Relaxed point defects in Ti2Ag3AuTl4Te8 (P222)

Each is one defect in a periodic cell, named by the atoms that it adds and removes. Nearby atoms may have rearranged, and its site needn't be the most stable one. Unless it was free, the lattice is the bulk crystal's, which may come from another functional.

One Ag vacancy (Ag11Au4Te32Ti8Tl16), relaxed in r2SCAN+rVV10:
71
Lattice="12.5043 0 0 -18.7565 -12.3304 0 0 0 -14.5589" pbc="T T T"
Ti -6.252 -6.165 -14.531
Au -6.2 -9.276 -14.37
Au 6.2 -3.054 -14.37
Te -4.592 -10.971 -12.993
Te -11.066 -10.8 -12.978
Te -1.439 -7.675 -12.965
Te 1.439 -4.655 -12.965
Te -1.438 -1.531 -12.978
Te 4.592 -1.36 -12.993
Te -7.754 -7.608 -12.877
Te -4.751 -4.723 -12.877
Tl -7.543 -10.879 -11.139
Tl 7.543 -1.452 -11.139
Tl -4.811 -7.698 -10.964
Tl 4.811 -4.633 -10.964
Tl -13.949 -10.88 -10.948
Tl -11.06 -7.641 -10.908
Tl -1.444 -4.689 -10.908
Tl 1.444 -1.45 -10.948
Te -11.029 -10.911 -8.971
Te -1.481 -7.602 -8.963
Te 1.481 -4.728 -8.963
Te -1.476 -1.419 -8.971
Te -4.787 -10.862 -8.927
Te -7.709 -7.625 -8.927
Te -4.796 -4.705 -8.927
Te 4.787 -1.468 -8.927
Ag -12.492 -9.253 -7.331
Ag -9.378 -6.173 -7.279
Ti -6.252 -6.165 -7.27
Ag -3.126 -6.157 -7.279
Ti 0 -6.165 -7.289
Ag -0.013 -3.077 -7.331
Ag 3.126 0 -7.279
Ti 6.261 0 -7.279
Ag 9.378 0 -7.279
Ti 12.495 0 -7.279
Ag -6.265 -9.253 -7.228
Ag 6.265 -3.077 -7.228
Te -13.969 -10.862 -5.632
Te -7.728 -10.911 -5.588
Te -11.048 -7.625 -5.632
Te -4.771 -7.602 -5.596
Te -1.456 -4.705 -5.632
Te 4.771 -4.728 -5.596
Te 1.465 -1.468 -5.632
Te 7.728 -1.419 -5.588
Tl -7.696 -7.641 -3.651
Tl -4.808 -4.689 -3.651
Tl -4.808 -10.88 -3.611
Tl -1.442 -7.698 -3.595
Tl 1.442 -4.633 -3.595
Tl 4.808 -1.45 -3.611
Tl -11.214 -10.879 -3.419
Tl -1.291 -1.452 -3.419
Te -11.003 -7.608 -1.682
Te -1.501 -4.723 -1.682
Te -14.165 -10.971 -1.566
Te -7.691 -10.8 -1.58
Te -4.814 -7.675 -1.594
Te 4.814 -4.655 -1.594
Te 7.691 -1.531 -1.58
Te 1.661 -1.36 -1.566
Au -12.556 -9.276 -0.188
Au 0.052 -3.054 -0.188
Ag -3.126 -6.187 0
Ti 0 -6.165 -0.027
Ag 3.126 -6.143 0
Ti 0.06 0 0
Ti 6.192 0 0
Ag 9.378 0 0
